Relaxed point defects in AlNSiC (Pmn21)

Each is one defect in a periodic cell, named by the atoms that it adds and removes. Nearby atoms may have rearranged, and its site needn't be the most stable one. Unless it was free, the lattice is the bulk crystal's, which may come from another functional.

Al in place of one C atom (Al17C15N16Si16, charge -1), loosely relaxed in r2SCAN:
64
Lattice="-6.1737 5.3464 5.0368 -6.1737 5.3464 -5.0368 -6.1737 -5.3464 5.0368" pbc="T T T"
Al -7.679 4.908 -2.488
C -9.273 2.267 -0.69
C -6.171 2.264 -0.67
C -3.069 2.267 -0.69
C -9.344 7.661 -0.678
N -7.752 4.738 -0.559
N -10.795 4.893 -0.565
Si -10.777 3.155 -0.092
Al -6.171 0.418 0.033
Si -7.739 3.043 -0.033
Si -4.604 3.043 -0.033
Al -12.346 5.806 0.041
Al -9.221 5.813 0.026
Si -10.838 8.456 -0.02
Al -9.311 0.483 0.059
Al -3.031 0.482 0.059
C -13.93 3.093 1.745
C -10.76 3.092 1.745
N -12.345 0.43 1.772
C -7.711 3.039 1.832
C -4.631 3.039 1.831
C -13.876 8.394 1.845
C -10.814 8.394 1.845
N -9.249 5.855 1.95
N -9.29 0.522 1.984
N -6.172 0.502 1.963
N -3.053 0.522 1.983
N -12.345 5.842 1.973
Si -12.345 2.203 2.19
Al -10.838 -0.439 2.548
Si -6.171 2.231 2.494
Si -9.269 2.255 2.494
Si -3.074 2.255 2.495
Si -15.414 7.579 2.505
Si -12.345 7.572 2.503
Si -9.276 7.578 2.506
Al -7.734 -0.405 2.573
Al -4.608 -0.405 2.572
Al -13.893 4.897 2.559
Al -10.797 4.896 2.558
Al -7.752 4.873 2.58
C -6.171 -3.015 4.33
Al -12.345 2.183 4.359
C -9.172 2.315 4.358
C -6.172 2.296 4.357
N -10.765 -0.609 4.478
N -7.722 -0.454 4.472
N -16.96 4.827 4.473
N -7.73 4.827 4.473
N -13.963 4.951 4.491
N -10.727 4.951 4.49
Al -6.172 -4.914 4.936
Si -7.739 -2.191 4.946
Si -7.678 3.109 5.018
Al -9.296 0.468 5.063
Si -14.076 3.238 5.091
Si -10.614 3.238 5.09
Al -12.345 0.13 5.237
C -13.942 3.105 6.949
C -10.748 3.106 6.948
N -9.267 0.509 6.987
N -12.345 0.435 7.135
Si -12.345 2.247 7.478
Al -10.765 -0.473 7.617

Si in place of one N atom (Al16C16N15Si17, charge +1), loosely relaxed in r2SCAN:
64
Lattice="-6.1737 5.3464 5.0368 -6.1737 5.3464 -5.0368 -6.1737 -5.3464 5.0368" pbc="T T T"
Al -8.031 4.719 -2.306
C -9.267 2.287 -0.678
C -6.182 2.3 -0.689
C -3.084 2.298 -0.678
C -9.257 7.647 -0.675
N -10.836 4.868 -0.563
N -7.807 4.811 -0.43
Si -10.821 8.48 -0.051
Al -9.301 0.447 0.015
Al -3.076 0.439 0.041
Al -6.192 0.455 0.035
Si -10.798 3.147 -0.049
Si -7.724 3.072 0.011
Si -4.636 3.101 -0.032
Al -12.366 5.803 0.042
Al -9.323 5.823 0.062
Si -12.802 0.816 1.774
C -13.783 2.806 1.81
C -7.685 3.023 1.843
C -4.613 3.026 1.822
C -10.669 3.223 1.831
C -13.936 8.353 1.82
C -10.838 8.458 1.83
N -9.281 5.937 1.949
N -9.283 0.534 1.952
N -6.234 0.502 1.959
N -3.251 0.462 1.975
N -12.357 5.852 1.966
Al -7.774 4.889 2.441
Si -6.165 2.224 2.495
Si -3.116 2.158 2.515
Si -9.224 2.26 2.497
Si -12.377 7.608 2.484
Si -9.266 7.635 2.493
Al -4.744 -0.465 2.565
Al -10.784 -0.402 2.591
Al -7.75 -0.422 2.567
Al -13.874 4.889 2.554
Al -10.766 5.019 2.583
Si -12.1 2.57 2.709
C -6.149 -2.976 4.258
N -7.794 4.796 4.33
C -9.277 2.284 4.356
C -6.178 2.293 4.359
N -16.96 4.825 4.375
N -10.828 -0.494 4.495
N -7.734 -0.508 4.509
C -12.324 2.394 4.487
N -13.913 4.855 4.458
N -10.81 4.87 4.493
Si -7.692 -2.26 4.948
Al -12.394 0.461 5.019
Si -7.733 3.12 4.976
Si -13.919 3.157 5.034
Al -9.274 0.449 5.068
Si -10.756 3.162 5.067
C -10.78 3.049 6.893
C -13.913 3.102 6.876
N -9.245 0.446 6.978
N -12.364 0.514 6.997
Al -10.795 -0.482 7.505
Si -9.273 2.182 7.529
Si -12.35 2.276 7.467
Al -12.373 0.437 9.661

Si in place of one N atom (Al16C16N15Si17, charge +3), loosely relaxed in r2SCAN:
64
Lattice="-6.1737 5.3464 5.0368 -6.1737 5.3464 -5.0368 -6.1737 -5.3464 5.0368" pbc="T T T"
Al -7.895 4.786 -2.45
Si -9.298 7.517 -2.486
C -9.248 2.273 -0.657
C -6.165 2.27 -0.689
C -3.083 2.279 -0.668
C -9.245 7.64 -0.646
N -10.823 4.825 -0.542
N -7.712 4.835 -0.537
Al -9.273 0.435 0.037
Si -10.726 3.145 0.035
Si -7.693 3.062 -0.023
Si -4.638 3.071 -0.027
Al -9.288 5.801 0.023
Si -10.805 8.452 -0.028
Al -6.174 0.44 0.064
Al -3.063 0.424 0.063
Al -12.336 5.796 0.058
Si -12.874 1.241 1.275
C -13.827 2.9 1.849
C -7.681 2.993 1.816
C -4.603 3 1.823
C -13.898 8.371 1.826
C -10.819 8.44 1.841
C -10.643 3.224 1.897
N -9.277 5.922 1.926
N -9.286 0.518 1.971
N -6.199 0.491 1.978
N -3.182 0.467 2.015
N -12.335 5.851 1.977
Al -7.87 4.808 2.419
Si -9.212 2.239 2.526
Si -6.155 2.211 2.5
Si -15.417 7.54 2.524
Si -12.35 7.589 2.492
Si -9.26 7.609 2.503
Al -10.734 -0.457 2.612
Al -4.701 -0.47 2.59
Al -7.725 -0.422 2.568
Al -13.837 4.904 2.589
Al -10.762 5.021 2.617
Si -12.103 2.567 2.747
N -7.822 4.742 4.315
C -9.267 2.262 4.388
C -6.162 2.283 4.363
N -16.931 4.802 4.4
C -6.157 -3.113 4.533
N -10.815 -0.508 4.519
N -7.705 -0.513 4.502
C -12.316 2.315 4.512
N -13.889 4.825 4.497
N -10.798 4.843 4.538
Si -7.768 -2.2 4.985
Si -7.721 3.078 4.988
Al -12.351 0.423 5.103
Al -9.245 0.444 5.08
Si -13.899 3.129 5.07
Si -10.752 3.133 5.104
C -13.882 3.069 6.937
N -9.197 0.461 6.992
C -10.79 3.018 6.959
N -12.35 0.45 7.166
Al -10.671 -0.542 7.501
Si -12.346 2.246 7.531
Al -12.379 0.254 9.218

Si in place of one N atom (Al16C16N15Si17, charge +5), loosely relaxed in r2SCAN:
64
Lattice="-6.1737 5.3464 5.0368 -6.1737 5.3464 -5.0368 -6.1737 -5.3464 5.0368" pbc="T T T"
Si -9.28 7.512 -2.5
Al -7.821 4.801 -2.422
C -9.258 2.264 -0.658
C -6.174 2.26 -0.68
C -3.091 2.264 -0.658
C -9.251 7.622 -0.656
N -10.809 4.838 -0.54
N -7.706 4.824 -0.526
Si -10.738 3.161 -0.084
Al -9.269 0.418 0.037
Al -3.081 0.417 0.037
Si -7.703 3.057 -0.017
Si -4.645 3.058 -0.018
Al -12.348 5.806 0.037
Al -9.264 5.794 0.029
Si -10.811 8.432 -0.033
Al -6.175 0.437 0.067
Si -12.349 1.588 1.224
C -13.811 2.929 1.846
C -10.885 2.928 1.846
C -7.742 2.987 1.829
C -4.606 2.987 1.829
C -13.884 8.385 1.835
C -10.812 8.385 1.835
N -9.291 5.841 1.939
N -9.284 0.474 1.968
N -6.175 0.486 1.978
N -3.065 0.473 1.968
N -12.348 5.844 1.96
Si -9.243 2.166 2.537
Si -6.174 2.21 2.504
Al -7.847 4.799 2.465
Si -15.422 7.565 2.517
Si -12.348 7.586 2.5
Si -9.274 7.565 2.517
Al -10.701 -0.545 2.615
Al -7.706 -0.439 2.568
Al -4.644 -0.439 2.567
Al -13.892 5.01 2.582
Al -10.805 5.01 2.582
Si -12.348 2.906 2.969
C -9.272 2.275 4.382
C -6.174 2.287 4.36
N -16.912 4.788 4.399
N -7.784 4.787 4.4
C -6.175 -3.093 4.452
N -10.817 -0.522 4.511
N -7.714 -0.509 4.497
N -13.879 4.805 4.489
N -10.817 4.804 4.489
C -12.349 2.287 4.578
Si -7.785 -2.186 4.952
Si -7.712 3.085 5.004
Al -12.348 0.381 5.116
Al -9.259 0.447 5.065
Si -13.957 3.116 5.118
Si -10.739 3.115 5.118
N -9.233 0.494 6.976
C -13.909 3.044 6.957
C -10.788 3.044 6.957
N -12.349 0.446 7.166
Al -10.677 -0.548 7.501
Si -12.349 2.24 7.49
Al -12.348 0.25 9.236

Si in place of one N atom (Al16C16N15Si17, charge -1), loosely relaxed in r2SCAN:
64
Lattice="-6.1737 5.3464 5.0368 -6.1737 5.3464 -5.0368 -6.1737 -5.3464 5.0368" pbc="T T T"
Al -7.953 4.764 -2.363
C -9.28 2.279 -0.667
C -6.175 2.307 -0.679
C -3.069 2.279 -0.667
C -9.24 7.631 -0.678
N -10.822 4.861 -0.56
N -7.804 4.793 -0.449
Al -9.303 0.434 0.048
Al -3.046 0.433 0.047
Al -6.175 0.454 0.034
Si -10.812 3.128 -0.025
Si -7.733 3.074 0.013
Si -4.616 3.074 0.012
Si -10.791 8.46 -0.047
Al -12.349 5.798 0.058
Al -9.293 5.805 0.064
C -13.946 3.168 1.837
C -10.751 3.168 1.837
C -13.937 8.336 1.829
C -10.759 8.337 1.827
C -7.708 3.004 1.852
C -4.64 3.004 1.851
Si -12.348 0.457 1.966
N -9.171 0.497 1.97
N -6.175 0.498 1.956
N -3.178 0.497 1.969
N -12.348 5.864 1.981
N -9.243 5.862 1.961
Si -9.272 2.227 2.495
Si -6.174 2.212 2.505
Si -3.077 2.227 2.496
Al -7.724 4.87 2.452
Si -12.348 7.61 2.488
Si -9.235 7.556 2.498
Al -7.672 -0.441 2.559
Al -4.678 -0.441 2.559
Si -12.348 2.479 2.554
Al -13.92 4.959 2.575
Al -10.777 4.959 2.575
Al -10.57 -0.583 2.673
C -6.174 -3.008 4.297
C -9.282 2.285 4.358
C -6.175 2.286 4.372
C -12.348 2.399 4.423
N -16.932 4.797 4.35
N -7.764 4.797 4.35
N -7.702 -0.485 4.477
N -13.905 4.874 4.491
N -10.791 4.874 4.491
N -10.72 -0.553 4.587
Al -6.175 -4.935 4.771
Al -12.349 0.442 4.892
Si -7.711 -2.219 5.012
Si -13.903 3.148 5.031
Si -10.794 3.148 5.03
Si -7.732 3.113 4.991
Al -9.23 0.459 5.101
N -12.348 0.507 6.946
C -13.902 3.071 6.883
C -10.794 3.071 6.883
N -9.279 0.516 6.997
Al -10.799 -0.477 7.489
Si -12.348 2.247 7.481
Si -9.288 2.21 7.535

Si in place of one N atom (Al16C16N15Si17, charge +2, atomic moments summing to 0.5 μB), loosely relaxed in r2SCAN:
64
Lattice="-6.1737 5.3464 5.0368 -6.1737 5.3464 -5.0368 -6.1737 -5.3464 5.0368" pbc="T T T"
Al -7.991 4.708 -2.348
C -9.246 2.277 -0.668
C -6.163 2.28 -0.684
C -3.07 2.283 -0.668
C -9.242 7.642 -0.662
N -10.812 4.849 -0.551
N -7.749 4.82 -0.474
Al -9.279 0.437 0.029
Al -6.176 0.441 0.049
Al -3.068 0.425 0.047
Si -10.761 3.14 -0.018
Si -7.697 3.06 0.002
Si -4.624 3.082 -0.027
Al -12.343 5.791 0.05
Si -10.806 8.461 -0.035
Al -9.295 5.813 0.052
Si -12.836 0.943 1.624
C -13.777 2.811 1.825
C -7.673 3.007 1.835
C -4.597 3.009 1.827
C -13.907 8.345 1.823
C -10.821 8.445 1.841
C -10.652 3.211 1.856
N -9.266 5.923 1.944
N -9.28 0.521 1.964
N -6.211 0.491 1.97
N -3.207 0.454 1.994
N -12.337 5.841 1.973
Al -7.797 4.851 2.44
Si -9.208 2.244 2.51
Si -6.151 2.212 2.501
Si -3.11 2.156 2.533
Si -12.353 7.588 2.492
Si -9.251 7.62 2.502
Al -4.719 -0.472 2.579
Al -10.763 -0.428 2.604
Al -7.734 -0.428 2.574
Al -13.848 4.884 2.568
Al -10.753 5.011 2.595
Si -12.084 2.572 2.745
C -6.134 -3.002 4.331
N -7.8 4.766 4.331
C -9.262 2.267 4.37
C -6.16 2.28 4.364
N -16.94 4.81 4.396
N -10.818 -0.504 4.509
N -7.714 -0.519 4.514
C -12.31 2.353 4.511
N -13.895 4.836 4.472
N -10.798 4.852 4.51
Si -7.699 -2.25 4.963
Si -7.717 3.092 4.981
Al -12.36 0.441 5.082
Al -9.252 0.437 5.076
Si -13.903 3.142 5.053
Si -10.74 3.145 5.085
C -10.766 3.034 6.917
C -13.891 3.085 6.901
N -9.218 0.439 6.989
N -12.346 0.487 7.086
Al -10.741 -0.514 7.516
Si -9.25 2.173 7.543
Si -12.335 2.27 7.495
Al -12.374 0.373 9.476

Si in place of one N atom (Al16C16N15Si17, charge +4, atomic moments summing to 0.5 μB), loosely relaxed in r2SCAN:
64
Lattice="-6.1737 5.3464 5.0368 -6.1737 5.3464 -5.0368 -6.1737 -5.3464 5.0368" pbc="T T T"
Si -9.295 7.522 -2.486
Al -7.871 4.772 -2.399
C -9.256 2.271 -0.653
C -6.17 2.268 -0.682
C -3.09 2.282 -0.67
C -9.245 7.627 -0.65
N -10.817 4.823 -0.54
N -7.709 4.829 -0.51
Al -9.269 0.431 0.042
Al -3.083 0.425 0.042
Si -10.743 3.139 0.013
Si -7.7 3.055 -0.009
Si -4.643 3.065 -0.021
Al -9.284 5.793 0.036
Si -10.801 8.445 -0.031
Al -6.173 0.439 0.064
Al -12.334 5.802 0.053
Si -12.913 1.323 1.191
C -13.836 2.935 1.839
C -7.7 2.99 1.833
C -4.604 2.991 1.826
C -13.889 8.38 1.836
C -10.815 8.415 1.838
C -10.711 3.143 1.887
N -9.281 5.887 1.941
N -9.29 0.508 1.976
N -6.178 0.492 1.978
N -3.112 0.471 1.995
N -12.336 5.848 1.973
Al -7.854 4.808 2.438
Si -9.223 2.222 2.537
Si -6.16 2.211 2.507
Si -15.42 7.549 2.526
Si -12.348 7.582 2.498
Si -9.262 7.589 2.502
Al -10.686 -0.519 2.632
Al -4.674 -0.463 2.586
Al -7.711 -0.422 2.557
Al -13.851 4.941 2.591
Al -10.781 5.001 2.607
Si -12.183 2.631 2.786
C -9.261 2.281 4.392
C -6.162 2.287 4.366
N -16.908 4.792 4.393
N -7.782 4.78 4.368
C -6.179 -3.112 4.507
N -10.81 -0.51 4.524
N -7.706 -0.495 4.487
C -12.325 2.303 4.518
N -13.886 4.821 4.498
N -10.802 4.835 4.525
Si -7.786 -2.167 4.952
Si -7.708 3.086 5.004
Al -12.346 0.411 5.113
Al -9.242 0.46 5.077
Si -13.916 3.125 5.075
Si -10.749 3.13 5.104
C -13.892 3.061 6.935
N -9.199 0.477 6.985
C -10.79 3.028 6.956
N -12.34 0.449 7.163
Al -10.653 -0.549 7.492
Si -12.351 2.252 7.514
Al -12.33 0.256 9.184

N in place of one C atom (Al40C39N41Si40, charge +1), relaxed in r2SCAN:
160
Lattice="12.3473 0 0 6.1737 5.3464 -10.0736 6.1737 10.6928 5.0368" pbc="T T T"
C 10.803 8.401 -8.232
C 13.892 8.401 -8.232
C 16.982 8.401 -8.209
C 20.059 8.401 -8.209
N 9.263 5.848 -8.111
N 15.432 5.848 -8.111
N 6.173 5.863 -8.072
N 12.347 5.85 -8.112
Si 9.268 7.574 -7.589
Si 12.348 7.579 -7.582
Si 15.428 7.574 -7.589
Si 18.521 7.585 -7.611
Al 7.729 4.893 -7.523
Al 10.809 4.899 -7.52
Al 13.886 4.898 -7.52
Al 16.966 4.893 -7.523
Al 10.805 10.248 -7.523
Al 13.89 10.248 -7.522
Al 16.977 10.262 -7.536
Al 20.065 10.262 -7.535
C 9.24 7.629 -5.72
C 12.348 7.638 -5.713
C 15.456 7.629 -5.72
N 18.522 7.646 -5.722
C 12.348 12.983 -5.718
C 15.436 12.981 -5.717
C 18.522 12.986 -5.717
C 21.607 12.981 -5.717
N 10.806 4.846 -5.59
N 13.89 4.846 -5.59
N 7.712 4.867 -5.594
N 16.983 4.867 -5.594
N 10.8 10.188 -5.594
N 13.895 10.188 -5.594
N 16.997 10.174 -5.602
N 20.045 10.174 -5.602
Si 4.634 3.114 -5.063
Si 7.715 3.114 -5.063
Si 10.804 3.112 -5.063
Si 13.892 3.112 -5.063
Si 7.739 8.477 -5.065
Si 10.802 8.461 -5.063
Si 13.893 8.461 -5.063
Si 16.956 8.477 -5.065
Si 10.805 13.803 -5.065
Si 13.89 13.803 -5.065
Si 16.977 13.806 -5.065
Si 20.066 13.806 -5.065
Al 6.174 5.782 -5.004
Al 9.271 5.784 -4.996
Al 12.348 5.791 -4.998
Al 15.425 5.784 -4.996
Al 9.262 11.14 -5.002
Al 12.347 11.139 -5.002
Al 15.433 11.14 -5.002
Al 18.521 11.154 -4.996
C 4.631 3.058 -3.196
C 7.715 3.058 -3.196
C 10.804 3.054 -3.193
C 13.89 3.054 -3.193
C 7.702 8.395 -3.22
C 10.8 8.401 -3.2
C 13.893 8.401 -3.2
C 16.991 8.395 -3.22
C 10.805 13.746 -3.197
C 13.889 13.746 -3.197
C 16.977 13.748 -3.197
C 20.065 13.747 -3.197
N 9.262 5.846 -3.073
N 12.346 5.849 -3.069
N 15.431 5.846 -3.073
N 6.173 5.86 -3.097
N 9.257 11.193 -3.077
N 12.347 11.193 -3.074
N 15.437 11.193 -3.076
N 18.52 11.197 -3.076
Si 9.262 7.576 -2.552
Si 15.432 7.576 -2.552
Si 3.086 2.234 -2.545
Si 6.173 2.233 -2.544
Si 9.261 2.234 -2.545
Si 12.347 2.231 -2.545
Al 4.627 4.899 -2.485
Al 7.719 4.899 -2.485
Al 10.806 4.897 -2.479
Al 13.887 4.897 -2.479
Si 6.173 7.58 -2.54
Si 12.347 7.582 -2.547
Al 10.803 10.249 -2.482
Al 13.89 10.249 -2.482
Al 7.714 10.253 -2.483
Al 16.979 10.253 -2.482
Si 12.347 12.925 -2.546
Si 15.435 12.929 -2.547
Si 18.521 12.933 -2.543
Si 21.607 12.928 -2.547
C 3.084 2.295 -0.672
C 6.174 2.293 -0.676
C 9.265 2.295 -0.672
C 12.348 2.291 -0.67
C 6.174 7.639 -0.683
C 9.259 7.641 -0.688
C 12.348 7.642 -0.682
C 15.437 7.641 -0.688
C 9.265 12.991 -0.678
C 12.348 12.991 -0.678
C 15.432 12.991 -0.678
C 18.522 12.986 -0.675
N 4.632 4.846 -0.559
N 7.714 4.846 -0.559
N 7.717 10.192 -0.56
N 10.804 10.194 -0.556
N 13.891 10.194 -0.556
N 16.978 10.192 -0.559
N 10.804 4.843 -0.547
N 13.89 4.843 -0.547
Al 3.09 0.444 0.032
Al 6.174 0.445 0.033
Al 9.257 0.444 0.031
Al 12.347 0.444 0.038
Si 4.63 3.113 -0.029
Si 7.717 3.113 -0.029
Si 10.806 3.112 -0.025
Si 13.888 3.112 -0.025
Al 6.173 5.793 0.037
Al 9.257 5.795 0.031
Al 12.347 5.799 0.032
Al 15.436 5.795 0.031
Si 7.719 8.462 -0.03
Si 10.804 8.462 -0.031
Si 13.891 8.462 -0.031
Si 16.976 8.462 -0.03
Al 9.262 11.142 0.036
Al 12.348 11.141 0.036
Al 15.433 11.142 0.036
Al 18.521 11.14 0.037
C 7.716 8.4 1.837
C 10.802 8.401 1.837
C 13.892 8.401 1.837
C 16.978 8.4 1.837
N 6.173 5.846 1.961
N 9.259 5.848 1.96
N 15.436 5.848 1.96
N 12.347 5.853 1.961
N 9.259 11.195 1.965
N 12.346 11.196 1.963
N 15.434 11.195 1.965
N 18.52 11.193 1.966
Si 6.174 7.579 2.489
Si 9.26 7.583 2.488
Si 12.347 7.588 2.488
Si 15.435 7.583 2.488
Al 7.716 10.246 2.554
Al 10.804 10.248 2.552
Al 13.889 10.248 2.552
Al 16.977 10.246 2.554
N 7.715 10.192 4.488
N 10.804 10.191 4.481
N 13.89 10.191 4.481
N 16.979 10.192 4.488

Si in place of one Al atom (Al39C40N40Si41, charge +1), relaxed in r2SCAN:
160
Lattice="12.3473 0 0 6.1737 5.3464 -10.0736 6.1737 10.6928 5.0368" pbc="T T T"
N 6.174 5.845 -8.229
C 10.802 8.401 -8.234
C 13.892 8.401 -8.234
C 16.975 8.403 -8.239
C 20.067 8.403 -8.239
N 9.258 5.848 -8.113
N 12.347 5.849 -8.111
N 15.436 5.849 -8.113
Si 9.265 7.583 -7.58
Si 12.347 7.583 -7.583
Si 15.43 7.583 -7.58
Si 18.521 7.604 -7.602
Al 7.729 4.893 -7.529
Al 10.808 4.899 -7.517
Al 13.887 4.899 -7.517
Al 16.966 4.893 -7.53
Al 10.804 10.249 -7.522
Al 13.891 10.249 -7.522
Al 16.977 10.255 -7.52
Al 20.065 10.255 -7.52
C 9.262 7.638 -5.718
C 12.348 7.641 -5.717
C 15.433 7.638 -5.718
C 18.521 7.626 -5.739
C 12.348 12.984 -5.717
C 15.422 13.011 -5.716
C 18.522 12.992 -5.712
C 21.621 13.011 -5.716
N 7.708 4.848 -5.609
N 10.803 4.844 -5.59
N 13.892 4.844 -5.59
N 16.987 4.848 -5.609
N 10.803 10.194 -5.594
N 13.892 10.194 -5.594
N 16.976 10.196 -5.594
N 20.065 10.196 -5.595
Si 4.633 3.111 -5.069
Si 7.716 3.111 -5.069
Si 10.806 3.111 -5.064
Si 13.89 3.112 -5.064
Si 7.72 8.459 -5.073
Si 10.804 8.46 -5.065
Si 13.891 8.46 -5.065
Si 16.975 8.459 -5.072
Si 10.822 13.793 -5.051
Si 13.873 13.794 -5.051
Si 16.976 13.811 -5.062
Si 20.066 13.811 -5.062
Al 6.174 5.792 -4.994
Al 9.259 5.793 -5.005
Al 12.347 5.796 -5.003
Al 15.436 5.793 -5.005
Al 9.264 11.146 -5.003
Al 12.347 11.131 -5.001
Al 15.43 11.146 -5.003
Al 18.521 11.142 -5.001
C 10.809 3.048 -3.188
C 13.885 3.048 -3.188
C 4.628 3.055 -3.2
C 7.718 3.055 -3.2
C 7.714 8.396 -3.205
C 10.802 8.399 -3.198
C 13.89 8.399 -3.198
C 16.979 8.396 -3.205
C 10.806 13.746 -3.194
C 13.888 13.747 -3.194
C 16.977 13.749 -3.196
C 20.065 13.749 -3.196
N 6.172 5.843 -3.074
N 9.259 5.842 -3.077
N 12.346 5.847 -3.076
N 15.433 5.842 -3.077
N 9.26 11.196 -3.076
N 12.347 11.193 -3.074
N 15.433 11.196 -3.076
N 18.52 11.195 -3.073
Si 12.347 2.214 -2.565
Si 6.173 7.577 -2.55
Si 9.259 7.577 -2.551
Si 15.434 7.577 -2.551
Si 3.088 2.234 -2.549
Si 6.173 2.235 -2.549
Si 9.259 2.234 -2.549
Al 4.628 4.899 -2.482
Al 7.717 4.899 -2.482
Al 10.806 4.9 -2.491
Al 13.887 4.9 -2.491
Si 12.347 7.58 -2.549
Al 7.717 10.242 -2.491
Al 10.802 10.244 -2.484
Al 13.891 10.244 -2.484
Al 16.976 10.243 -2.491
Si 12.347 12.919 -2.54
Si 15.439 12.923 -2.545
Si 18.521 12.927 -2.547
Si 21.603 12.923 -2.545
C 12.348 2.195 -0.652
C 3.089 2.292 -0.68
C 6.174 2.295 -0.681
C 9.259 2.292 -0.68
C 6.174 7.637 -0.682
C 9.262 7.632 -0.681
C 12.348 7.634 -0.68
C 15.434 7.633 -0.68
C 9.261 12.985 -0.676
C 12.348 12.981 -0.678
C 15.435 12.985 -0.676
C 18.522 12.985 -0.678
N 4.629 4.843 -0.555
N 7.718 4.843 -0.555
N 10.816 4.824 -0.56
N 13.877 4.825 -0.56
N 7.721 10.188 -0.561
N 10.804 10.189 -0.555
N 13.892 10.189 -0.555
N 16.975 10.188 -0.56
Al 3.092 0.463 0.043
Al 6.174 0.452 0.034
Al 9.255 0.463 0.043
Si 12.347 0.451 0.029
Si 4.634 3.115 -0.027
Si 7.713 3.115 -0.027
Si 10.787 3.106 -0.024
Si 13.908 3.106 -0.024
Al 6.173 5.793 0.033
Al 9.263 5.786 0.034
Al 12.347 5.792 0.036
Al 15.43 5.787 0.033
Si 7.717 8.455 -0.033
Si 10.805 8.455 -0.031
Si 13.89 8.455 -0.031
Si 16.978 8.455 -0.033
Al 9.262 11.136 0.032
Al 12.348 11.134 0.035
Al 15.434 11.136 0.032
Al 18.521 11.133 0.012
C 7.715 8.406 1.842
C 10.804 8.401 1.839
C 13.891 8.401 1.839
C 16.979 8.406 1.842
N 18.52 11.189 1.943
N 6.173 5.85 1.962
N 9.261 5.853 1.964
N 12.347 5.851 1.962
N 15.433 5.853 1.964
N 9.255 11.192 1.969
N 12.347 11.194 1.964
N 15.438 11.192 1.97
Si 6.174 7.578 2.484
Si 9.26 7.588 2.486
Si 12.347 7.585 2.491
Si 15.435 7.588 2.486
Al 7.708 10.25 2.53
Al 16.985 10.25 2.53
Al 10.804 10.245 2.55
Al 13.889 10.245 2.55
N 7.63 10.246 4.512
N 10.792 10.197 4.482
N 13.903 10.197 4.482
N 17.065 10.246 4.512
